Relaxed structures from a DFT study of these cases:
- an O vacancy with added F near the interface of amorphous Al2O3 on amorphous InGaZnO4
- an O vacancy near the interface of amorphous Al2O3 on amorphous InGaZnO4

They can include metastable forms and reference structures, such as a clean host or a free molecule. Learned potentials proposed many of the starting structures, and made any amorphous part.

A periodic cell (Al52FGa20In20O157Zn20, charge +1), relaxed in r2SCAN:
270
Lattice="11 0 0 0 11 0 0 0 25.6374" pbc="T T T"
O 7.526 9.498 0.225
O 0.27 9.889 0.239
Ga 8.292 3.709 0.346
In 2.501 3.883 0.489
Zn 3.538 0.555 0.721
O 5.678 7.19 0.692
Zn 7.01 0.306 0.757
Ga 5.755 5.294 0.997
In 9.372 9.064 1.011
In 3.543 7.479 1.079
O 5.872 3.221 1.169
O 8.92 5.281 1.187
In 10.912 6.125 1.223
O 1.369 7.693 1.157
O 3.86 5.283 1.358
O 9.072 2.589 1.639
O 0.391 0.931 1.74
O 3.084 2.194 1.718
Zn 10.989 2.86 1.67
O 3.313 9.855 1.696
Zn 1.419 9.597 1.861
O 0.923 4.457 2.155
O 8.745 10.597 2.4
O 6.003 0.461 2.491
O 9.523 7.584 2.54
Ga 5.884 2.294 2.704
O 6.255 5.437 2.851
Zn 8.423 5.796 3.033
Ga 10.317 0.26 3.05
O 4.093 7.549 3.095
Zn 4.304 4.751 3.242
Ga 2.853 2.033 3.525
Zn 8.945 2.845 3.536
O 0.335 9.701 3.527
In 4.139 9.757 3.608
O 0.775 6.652 3.745
O 4.566 2.853 3.946
O 7.122 2.691 4.004
Ga 10.533 8.001 4.05
O 9.774 4.511 4.143
Ga 0.887 4.764 4.06
In 7.294 10.68 4.056
O 1.397 2.869 4.23
Zn 2.603 7.035 4.228
In 5.923 7.067 4.211
O 5.946 9.137 4.341
O 2.97 0.409 4.382
O 9.972 1.324 4.518
O 2.92 5.105 4.497
O 7.873 6.518 4.932
Zn 1.527 10.23 5.042
O 2.799 8.775 5.09
O 8.618 9.786 5.373
Ga 5.935 2.545 5.529
O 6.447 0.779 5.702
Zn 0.263 2.586 5.738
O 10.436 8.01 5.858
In 8.793 4.713 5.996
O 4.817 6.625 5.951
O 0.844 4.837 6.055
In 9.581 0.298 6.383
In 2.825 4.162 6.417
O 4.303 2.566 6.62
O 6.932 3.796 6.579
In 8.401 7.876 6.639
O 0.627 10.707 6.663
Zn 0.326 6.527 6.792
In 3.785 8.197 6.849
O 9.705 2.854 6.92
Zn 2.979 0.962 6.959
O 1.649 2.464 7.155
Zn 5.776 5.368 7.179
O 4.144 10.323 7.238
O 9.54 6.027 7.437
O 1.692 7.708 7.593
In 6.3 10.864 7.564
O 7.169 9.061 7.844
O 7.043 6.516 7.947
Ga 0.744 9.315 7.875
O 8.403 0.581 8.025
O 4.126 4.705 8.127
In 7.939 2.652 8.464
O 6.028 1.724 8.628
Ga 4.441 2.669 8.599
In 0.176 3.111 8.686
O 10.09 9.148 8.686
O 4.203 8.166 8.895
O 3.355 1.101 9.014
Zn 8.425 5.553 9.066
Ga 3.885 10.109 9.193
F 6.761 4.234 9.324
O 1.967 9.745 9.282
O 10.932 1.163 9.403
In 6.339 7.93 9.413
O 9.358 3.829 9.548
Zn 2.168 7.658 9.603
Zn 1.642 0.566 9.934
O 1.611 3.951 9.922
O 5.624 10.239 9.885
In 9.348 10.973 9.896
Ga 4.317 5.221 9.976
Ga 9.97 8.022 10.195
O 8.339 7.16 10.268
O 4.359 3.384 10.352
O 0.418 6.979 10.363
Zn 6.122 1.097 10.544
O 8.038 1.493 10.537
O 5.549 6.379 10.725
O 3.003 6.345 10.751
Ga 2.717 3.003 11.15
O 9.762 9.489 11.343
O 2.062 1.382 11.6
In 1.113 5.378 11.568
In 9.089 2.887 11.679
O 3.425 9.267 11.682
Ga 4.276 7.452 11.833
Zn 7.825 6.447 12.011
O 5.212 1.118 12.214
O 10.864 3.722 12.192
O 5.911 8.346 12.263
Zn 5.119 10.194 12.324
O 8.067 4.632 12.389
O 2.729 4.222 12.495
O 10.061 1.103 12.765
Ga 0.887 1.239 12.999
Ga 9.856 9.066 13.146
Ga 2.359 9.086 13.225
O 8.413 7.817 13.329
O 3.36 7.303 13.427
O 0.587 8.305 13.382
Ga 5.904 2.01 13.623
O 0.521 5.637 13.623
O 7.747 2.246 13.711
Zn 3.96 4.48 13.831
O 1.588 10.748 13.815
O 5.774 3.848 13.88
Ga 6.76 8.465 13.911
Al 0.005 4.002 13.985
Al 7.685 4.102 14.027
O 6.354 10.242 14.115
O 0.972 2.537 14.276
Al 0.636 7.02 14.62
O 9.548 9.997 14.678
In 9.267 1.115 14.776
O 9.408 3.828 14.825
O 7.436 5.607 15.031
O 3.157 9.239 15.021
Al 3.67 7.52 15.266
O 5.737 7.625 15.305
O 5.322 1.488 15.353
O 4.119 5.719 15.398
O 10.241 7.278 15.646
Al 1.987 10.459 15.559
O 3.101 3.458 15.722
O 1.984 6.805 15.687
Al 6.199 10.974 15.694
Al 5.821 5.76 15.864
Al 1.375 2.527 16.034
Al 8.67 6.519 16.004
O 0.677 4.282 16.084
Al 2.4 5.096 16.115
O 7.831 0.379 16.242
Al 9.866 9.011 16.155
O 2.265 1.025 16.255
O 8.183 8.259 16.344
O 0.551 9.676 16.335
Al 4.613 2.786 16.396
O 10.54 1.907 16.452
Al 9.82 3.608 16.654
O 5.765 4.122 16.734
O 5.554 9.787 16.823
Al 6.526 8.243 16.964
O 8.938 5.186 17.176
O 8.087 2.856 17.256
O 3.949 7.694 17.302
O 6.643 6.397 17.411
Al 7.285 4.376 17.615
O 2.775 10.215 17.691
Al 7.905 1.204 17.795
O 4.302 1.984 17.915
O 2.521 5.237 17.869
Al 4.21 9.331 17.859
O 1.556 2.6 18.031
Al 1.041 9.619 18.039
Al 2.652 1.082 18.116
Al 2.744 6.905 18.352
O 10.168 9.121 18.447
O 10.335 3.538 18.492
Al 10.898 1.809 18.627
Al 1.152 4.318 18.645
O 1.384 7.989 18.569
O 6.49 0.576 18.66
O 6.76 8.524 18.737
O 0.88 0.219 18.816
O 9.334 0.839 18.758
O 0.128 5.775 18.881
Al 9.465 5.073 19.205
Al 7.214 6.805 19.17
Al 10.704 7.466 19.25
O 7.477 4.767 19.336
O 8.954 6.865 19.338
Al 5.121 1.552 19.47
Al 9.484 10.308 19.624
O 4.562 9.367 19.65
Al 6.389 10 19.799
O 3.352 0.926 19.875
O 3.46 6.753 19.962
O 0.458 1.924 20.439
O 1.874 4.253 20.352
O 5.955 6.411 20.374
O 5.986 2.829 20.472
O 8.006 10.194 20.514
Al 0.983 0.208 20.706
Al 6.162 4.643 20.793
Al 4.845 7.787 20.755
O 5.571 0.38 20.887
O 9.777 4.725 20.932
O 2.097 9.784 20.863
Al 3.776 10.524 20.946
O 0.117 7.505 20.985
Al 2.947 5.484 21.071
O 10.465 10.346 21.053
Al 1.289 3.009 21.485
O 6.2 8.801 21.483
O 4.376 4.591 21.666
Al 6.59 1.677 21.835
Al 0.047 5.808 21.797
Al 1.673 8.184 21.768
O 3.607 8.218 22.031
Al 7.595 9.637 22.142
O 1.809 6.281 22.163
O 8.265 2.353 22.265
O 7.201 4.865 22.301
Al 8.891 4.204 22.39
O 0.993 0.473 22.534
O 2.68 2.468 22.521
O 0.398 3.964 22.645
O 3.875 10.949 22.773
Al 4.134 3.38 22.941
Al 10.615 10.236 22.855
O 6.983 0.113 23.029
O 9.064 9.088 22.995
O 9.771 5.949 23.077
O 5.6 2.4 23.156
Al 2.464 0.855 23.317
O 0.768 8.852 23.281
Al 6.592 5.767 23.7
O 5.024 6.429 23.676
Al 4.131 7.894 23.654
Al 9.268 7.467 23.759
Al 5.348 10.827 23.776
Al 8.704 1.723 23.878
O 10.003 0.533 24.195
O 9.31 3.543 24.242
O 7.571 7.18 24.212
Al 0.089 3.94 24.344
O 5.324 9.119 24.272
O 4.043 3.464 24.719
O 2.814 8.022 24.795
O 2.153 0.531 24.985
Al 5.694 2.605 25.045
Al 1.021 8.366 25.017
O 6.719 4.62 25.087
O 7.505 1.953 25.193
O 0.969 5.166 25.224
O 10.251 7.636 25.237
Al 6.527 8.226 25.213
O 5.198 0.791 25.284
O 0.604 2.578 25.361
Al 0.438 0.726 25.503

A periodic cell (Al52FGa20In20O157Zn20, charge +1), relaxed in HSE06:
270
Lattice="11 0 0 0 11 0 0 0 25.6374" pbc="T T T"
O 7.533 9.456 0.21
O 0.255 9.882 0.224
Ga 8.302 3.72 0.299
In 2.546 3.894 0.466
O 5.652 7.178 0.636
Zn 6.929 0.235 0.696
Zn 3.536 0.529 0.694
Ga 5.752 5.304 0.99
In 9.369 9.068 1.012
O 5.853 3.216 1.148
O 8.941 5.298 1.107
In 3.545 7.496 1.078
O 1.368 7.679 1.13
In 10.911 6.116 1.169
O 3.868 5.284 1.396
O 9.067 2.636 1.607
Zn 10.972 2.864 1.611
O 3.314 9.798 1.622
O 0.378 0.935 1.705
O 3.051 2.204 1.672
Zn 1.425 9.617 1.828
O 0.887 4.45 2.195
O 5.815 0.344 2.371
O 8.734 10.591 2.416
O 9.572 7.554 2.502
Ga 5.799 2.172 2.596
O 6.303 5.504 2.836
Ga 10.309 0.28 3.028
Zn 8.4 5.796 2.97
O 4.165 7.602 3.086
Zn 4.443 4.766 3.301
Ga 2.821 2.034 3.476
Zn 8.846 2.856 3.506
O 0.343 9.72 3.486
In 4.196 9.82 3.519
O 0.91 6.702 3.725
O 7.118 2.158 3.882
O 4.567 2.815 3.868
Ga 1.16 4.856 4.006
Ga 10.63 7.997 3.952
In 7.263 10.886 4.07
O 2.898 0.367 4.171
O 9.407 4.543 4.206
Zn 2.718 7.129 4.29
In 5.926 7.185 4.256
O 5.994 9.263 4.304
O 10.095 1.427 4.443
O 1.591 2.991 4.422
O 3.047 5.2 4.539
O 7.827 6.764 4.971
Zn 1.529 10.242 5.025
O 2.863 8.852 5.109
O 8.628 10.04 5.424
Ga 5.73 2.495 5.483
Zn 0.038 2.958 5.732
O 6.407 0.819 5.846
O 10.483 8.089 5.754
O 6.346 4.187 5.899
O 0.776 4.9 5.942
In 8.342 4.827 5.966
O 4.919 6.866 6.079
In 2.731 4.015 6.329
In 9.645 0.544 6.366
In 8.495 8.161 6.456
O 4.111 2.356 6.552
Zn 0.21 6.558 6.725
O 0.685 10.746 6.702
O 9.344 2.743 6.762
In 3.774 8.325 6.918
Zn 2.74 0.97 7.095
O 1.381 2.518 7.21
Zn 5.485 5.449 7.302
O 9.291 6.187 7.336
O 4.083 10.41 7.264
O 1.648 7.729 7.609
In 6.346 10.834 7.618
O 7.02 8.818 7.764
Ga 0.756 9.356 7.934
O 3.901 4.493 7.985
O 8.471 0.399 8.107
F 7.416 4.416 8.179
Ga 4.431 2.743 8.53
O 6.121 1.913 8.605
In 8.17 2.476 8.568
O 10.123 9.081 8.755
In 0.396 3.034 8.97
O 4.156 8.355 9.006
O 3.337 1.202 9.097
Zn 8.813 5.53 9.127
O 5.839 6.151 9.163
Ga 3.869 10.246 9.159
O 1.956 9.798 9.336
O 10.983 1.112 9.601
O 9.546 3.763 9.585
Zn 2.232 7.604 9.575
In 6.266 8.144 9.606
O 5.699 10.403 9.715
In 9.408 10.881 9.968
O 1.793 3.942 10.089
Zn 1.694 0.504 10.19
O 8.351 7.053 10.246
Ga 4.707 5.32 10.336
Ga 10.007 7.929 10.251
O 4.579 3.453 10.35
O 0.48 6.89 10.406
Zn 6.148 1.238 10.519
O 8.129 1.481 10.573
O 3.224 6.45 10.768
Ga 2.976 3.022 11.247
O 9.764 9.395 11.385
O 2.219 1.434 11.737
In 1.259 5.34 11.664
In 9.208 2.78 11.823
O 5.905 8.516 11.926
O 3.383 9.378 11.862
O 5.479 5.958 11.98
Zn 7.562 6.273 11.991
Ga 4.242 7.545 11.972
O 5.28 1.233 12.214
O 10.962 3.697 12.259
O 8.154 4.513 12.388
Zn 4.987 10.35 12.433
O 2.911 4.268 12.557
O 10.169 1.076 12.835
Ga 0.993 1.272 13.096
O 8.306 7.764 13.229
Ga 9.81 8.945 13.182
Zn 4.419 4.947 13.447
Ga 2.304 9.105 13.36
O 3.309 7.353 13.518
O 0.563 8.27 13.457
Ga 5.969 2.045 13.681
O 0.621 5.613 13.677
O 7.827 2.179 13.75
Ga 6.694 8.448 13.761
O 1.571 10.75 13.939
O 5.92 3.847 14.005
Al 0.078 3.996 14.056
Al 7.785 4.07 14.06
O 6.247 10.195 14.069
O 1.052 2.556 14.351
Al 0.665 6.981 14.694
O 9.512 9.931 14.674
In 9.327 1.055 14.828
O 9.466 3.81 14.848
O 7.499 5.585 15.042
O 3.147 9.228 15.119
O 5.767 7.613 15.223
Al 3.683 7.508 15.339
O 5.335 1.461 15.358
O 4.166 5.7 15.361
O 10.226 7.235 15.656
Al 1.99 10.437 15.68
Al 6.189 10.936 15.674
Al 5.864 5.688 15.839
O 2.013 6.775 15.76
O 3.101 3.411 15.861
Al 1.436 2.533 16.105
O 0.691 4.27 16.141
Al 2.484 5.053 16.108
Al 8.653 6.496 16.082
Al 9.864 8.969 16.149
O 7.821 0.328 16.225
O 2.273 1.006 16.324
Al 4.622 2.76 16.42
O 8.208 8.245 16.393
O 0.518 9.654 16.387
O 10.556 1.874 16.462
Al 9.855 3.576 16.673
O 5.781 4.093 16.772
O 5.55 9.755 16.801
Al 6.529 8.22 16.938
O 8.945 5.134 17.207
O 8.104 2.799 17.251
O 3.986 7.667 17.306
O 6.676 6.39 17.365
Al 7.308 4.306 17.628
O 2.758 10.168 17.704
Al 7.911 1.149 17.786
O 4.325 1.929 17.932
O 2.546 5.217 17.877
Al 4.217 9.311 17.859
O 1.557 2.574 18.08
Al 1.021 9.584 18.094
Al 2.66 1.06 18.154
Al 2.753 6.882 18.342
O 10.337 3.507 18.508
O 10.19 9.087 18.516
Al 1.161 4.309 18.625
O 1.391 7.951 18.584
O 6.503 0.53 18.662
Al 10.905 1.786 18.655
O 6.734 8.489 18.723
O 0.883 0.198 18.844
O 9.343 0.801 18.75
O 0.126 5.748 18.888
Al 7.211 6.778 19.149
Al 9.47 5.046 19.209
O 7.469 4.739 19.333
O 8.95 6.831 19.327
Al 10.704 7.433 19.27
Al 5.135 1.507 19.477
O 4.56 9.35 19.645
Al 9.493 10.288 19.643
Al 6.391 9.963 19.799
O 3.36 0.891 19.89
O 3.475 6.741 19.953
O 1.877 4.246 20.344
O 5.962 6.387 20.36
O 0.456 1.904 20.461
O 5.991 2.801 20.463
O 8.008 10.158 20.506
Al 0.976 0.19 20.727
Al 4.854 7.764 20.744
Al 6.16 4.62 20.781
O 5.583 0.352 20.89
O 9.775 4.704 20.939
O 2.079 9.759 20.86
Al 3.765 10.476 20.947
O 0.108 7.474 20.999
Al 2.954 5.473 21.054
O 10.454 10.346 21.077
Al 1.303 3.004 21.472
O 6.205 8.783 21.466
O 4.377 4.57 21.645
Al 6.596 1.66 21.82
Al 0.058 5.778 21.799
Al 1.667 8.163 21.765
O 3.614 8.228 22.011
O 1.825 6.276 22.149
Al 7.598 9.617 22.133
O 8.261 2.338 22.25
O 7.195 4.845 22.293
Al 8.88 4.186 22.383
O 0.994 0.448 22.545
O 2.683 2.45 22.512
O 0.437 3.974 22.635
O 3.868 10.934 22.756
Al 4.139 3.36 22.914
Al 10.611 10.219 22.866
O 6.996 0.099 23.016
O 9.061 9.068 22.991
O 5.598 2.38 23.134
O 9.786 5.927 23.084
Al 2.465 0.841 23.307
O 0.765 8.833 23.276
O 5.035 6.441 23.628
Al 4.132 7.896 23.635
Al 6.587 5.757 23.681
Al 9.277 7.449 23.75
Al 5.349 10.827 23.733
Al 8.692 1.703 23.861
O 9.991 0.519 24.182
O 9.316 3.526 24.207
O 7.576 7.16 24.187
O 5.333 9.122 24.244
Al 0.096 3.924 24.322
O 4.058 3.477 24.687
O 2.818 8.004 24.78
O 2.146 0.519 24.97
Al 5.705 2.609 25.015
Al 1.025 8.361 25.008
O 6.709 4.615 25.077
O 5.187 0.792 25.235
O 7.497 1.948 25.171
O 0.991 5.119 25.238
O 10.253 7.635 25.225
Al 6.525 8.205 25.173
O 0.596 2.563 25.33
Al 0.431 0.72 25.478

A periodic cell (Al52FGa20In20O157Zn20, charge +1), relaxed in HSE06:
270
Lattice="11 0 0 0 11 0 0 0 25.6374" pbc="T T T"
O 7.559 9.464 0.225
O 0.251 9.908 0.229
Ga 8.299 3.743 0.275
In 2.582 3.954 0.472
Zn 6.902 0.233 0.653
Zn 3.523 0.563 0.65
O 5.708 7.195 0.665
O 8.98 5.32 1.045
In 3.572 7.52 1.045
In 9.393 9.076 1.033
Ga 5.674 5.304 1.056
In 10.949 6.132 1.121
O 1.383 7.709 1.113
O 5.834 3.236 1.168
O 3.825 5.401 1.279
O 3.069 2.225 1.643
O 9.065 2.68 1.606
Zn 10.979 2.889 1.6
O 3.32 9.841 1.586
O 0.384 0.958 1.72
Zn 1.444 9.638 1.818
O 0.896 4.479 2.188
O 5.832 0.324 2.351
O 9.637 7.533 2.51
O 8.787 10.577 2.477
Ga 5.802 2.145 2.576
O 6.362 5.562 2.872
Zn 8.434 5.798 2.87
Ga 10.356 0.295 3.071
O 4.26 7.722 3.054
Ga 2.851 2.047 3.437
Zn 8.848 2.855 3.502
O 0.386 9.721 3.494
In 4.239 9.904 3.46
O 1.046 6.719 3.741
O 7.131 2.121 3.868
O 4.607 2.715 3.908
Ga 10.719 7.975 3.948
Zn 4.984 4.707 4.011
Ga 1.324 4.875 3.967
In 7.36 10.93 4.114
O 2.906 0.385 4.157
O 9.281 4.563 4.225
In 6 7.372 4.207
Zn 2.871 7.122 4.264
O 1.644 3.015 4.381
O 5.994 9.418 4.405
O 10.103 1.458 4.482
O 3.191 5.185 4.583
O 7.848 6.941 4.987
Zn 1.584 10.217 5.021
O 2.929 8.855 5.101
Ga 5.737 2.418 5.513
O 8.722 10.067 5.476
Zn 0.095 2.93 5.669
O 6.186 4.262 5.651
O 10.553 8.066 5.75
O 0.805 4.878 5.893
In 8.201 5.055 5.877
O 6.603 0.887 5.962
O 4.991 6.896 6.031
In 2.746 3.992 6.351
In 9.75 0.511 6.48
In 8.6 8.236 6.546
O 4.165 2.33 6.59
Zn 0.242 6.518 6.698
O 0.775 10.705 6.722
In 3.825 8.339 6.898
Zn 2.767 0.934 7.108
O 9.687 2.569 7.05
O 1.471 2.486 7.17
Zn 5.434 5.518 7.316
O 9.28 6.209 7.333
O 4.145 10.406 7.287
O 1.7 7.679 7.596
In 6.367 10.799 7.665
F 7.454 4.318 7.838
O 7.031 8.784 7.791
Ga 0.802 9.296 7.93
O 3.928 4.492 7.988
O 8.456 0.325 8.175
Ga 4.431 2.719 8.548
In 8.164 2.417 8.595
O 6.127 1.917 8.656
O 10.138 9.019 8.694
In 0.265 2.993 8.821
O 4.211 8.308 8.982
O 3.354 1.167 9.107
Zn 8.699 5.507 9.085
O 5.946 6.055 9.171
Ga 3.889 10.204 9.19
O 1.985 9.757 9.338
Zn 2.256 7.543 9.546
O 10.967 1.074 9.552
O 9.435 3.777 9.616
In 6.298 8.101 9.631
O 5.705 10.377 9.753
O 1.663 3.888 10.018
In 9.404 10.867 10.023
Zn 1.685 0.502 10.139
O 8.34 7.042 10.236
Ga 10.009 7.893 10.21
O 4.524 3.434 10.349
Ga 4.731 5.286 10.337
O 0.485 6.865 10.38
Zn 6.138 1.213 10.55
O 8.115 1.453 10.61
O 3.26 6.425 10.729
Ga 2.881 3.02 11.183
O 9.776 9.346 11.363
In 1.175 5.292 11.628
O 2.185 1.417 11.707
In 9.182 2.778 11.828
O 3.395 9.352 11.842
O 5.913 8.477 11.923
O 5.478 5.925 11.979
Zn 7.563 6.262 12.005
Ga 4.241 7.515 11.961
O 5.261 1.206 12.229
O 10.94 3.659 12.28
O 8.133 4.503 12.398
Zn 4.987 10.322 12.435
O 2.857 4.269 12.499
O 10.145 1.036 12.811
Ga 0.969 1.251 13.07
O 8.307 7.75 13.225
Ga 9.812 8.928 13.173
Ga 2.303 9.089 13.338
Zn 4.37 4.907 13.427
O 0.561 8.259 13.44
O 3.301 7.335 13.501
O 0.574 5.605 13.649
Ga 5.949 2.03 13.684
O 7.808 2.166 13.752
Ga 6.694 8.427 13.766
O 1.571 10.735 13.912
O 5.889 3.832 14.001
Al 0.07 3.983 14.081
Al 7.763 4.053 14.065
O 6.246 10.174 14.066
O 1.027 2.518 14.341
Al 0.651 6.966 14.673
O 9.504 9.916 14.663
In 9.319 1.042 14.816
O 9.443 3.788 14.85
O 7.484 5.573 15.036
O 3.143 9.215 15.1
O 5.755 7.595 15.216
O 4.15 5.684 15.343
Al 3.67 7.493 15.324
O 5.325 1.443 15.361
O 10.218 7.226 15.644
O 2.001 6.761 15.736
Al 1.984 10.426 15.656
Al 6.184 10.92 15.67
O 3.09 3.398 15.841
Al 5.847 5.675 15.828
Al 1.426 2.518 16.09
O 0.68 4.26 16.083
Al 2.471 5.041 16.091
Al 8.646 6.484 16.068
Al 9.856 8.958 16.145
O 7.816 0.32 16.218
O 2.263 0.992 16.311
Al 4.61 2.75 16.412
O 8.196 8.231 16.379
O 0.513 9.645 16.368
O 10.543 1.864 16.464
Al 9.829 3.561 16.67
O 5.767 4.084 16.766
O 5.544 9.738 16.792
Al 6.52 8.204 16.933
O 8.934 5.129 17.199
O 8.088 2.797 17.25
O 3.973 7.654 17.293
O 6.661 6.375 17.361
Al 7.292 4.309 17.626
O 2.753 10.158 17.692
Al 7.899 1.144 17.778
Al 4.209 9.298 17.849
O 4.31 1.925 17.925
O 2.526 5.208 17.859
Al 2.65 1.049 18.142
O 1.548 2.573 18.058
Al 1.017 9.577 18.075
Al 2.742 6.871 18.333
O 10.332 3.505 18.495
O 10.181 9.082 18.493
Al 10.895 1.779 18.629
Al 1.156 4.299 18.633
O 1.381 7.944 18.57
O 6.489 0.525 18.651
O 9.333 0.796 18.738
O 6.727 8.48 18.715
O 0.878 0.194 18.822
O 0.122 5.741 18.886
Al 7.206 6.771 19.145
Al 9.462 5.043 19.203
O 7.464 4.739 19.332
O 8.945 6.829 19.314
Al 10.698 7.429 19.259
Al 5.122 1.504 19.47
O 4.554 9.344 19.633
Al 9.485 10.282 19.627
Al 6.382 9.959 19.79
O 3.348 0.882 19.881
O 3.47 6.734 19.942
O 1.88 4.241 20.338
O 0.453 1.906 20.435
O 5.956 6.386 20.357
O 5.979 2.804 20.452
O 8.002 10.154 20.491
Al 0.972 0.192 20.706
Al 4.85 7.763 20.734
Al 6.152 4.622 20.787
O 2.069 9.757 20.846
O 5.576 0.351 20.882
O 9.765 4.708 20.934
Al 3.757 10.466 20.94
O 0.101 7.477 20.988
Al 2.949 5.474 21.052
O 10.448 10.347 21.057
Al 1.296 2.996 21.462
O 6.199 8.786 21.456
O 4.374 4.575 21.646
Al 6.593 1.665 21.805
Al 0.053 5.781 21.793
Al 1.658 8.168 21.757
O 3.614 8.238 21.997
O 1.818 6.282 22.139
Al 7.593 9.619 22.123
O 8.255 2.344 22.235
O 7.183 4.851 22.302
Al 8.868 4.193 22.378
O 0.984 0.461 22.52
O 2.682 2.448 22.494
O 0.435 3.973 22.621
Al 10.601 10.231 22.849
O 3.861 10.931 22.75
Al 4.136 3.354 22.904
O 7.002 0.109 23.004
O 9.056 9.073 22.978
O 5.6 2.38 23.122
O 9.79 5.935 23.08
Al 2.454 0.843 23.288
O 0.759 8.852 23.263
O 5.038 6.468 23.633
Al 4.146 7.929 23.624
Al 6.579 5.761 23.704
Al 9.281 7.458 23.745
Al 5.351 10.846 23.718
Al 8.681 1.706 23.846
O 9.982 0.523 24.166
O 9.306 3.534 24.186
O 7.586 7.161 24.186
O 5.361 9.141 24.242
Al 0.092 3.921 24.308
O 4.057 3.471 24.673
O 2.828 8.066 24.759
O 2.123 0.531 24.949
Al 5.71 2.647 25.011
Al 1.036 8.4 24.997
O 6.685 4.611 25.095
O 5.189 0.812 25.221
O 7.495 1.96 25.168
O 0.999 5.115 25.21
O 10.265 7.661 25.216
Al 6.548 8.212 25.178
O 0.559 2.564 25.327
Al 0.416 0.737 25.477
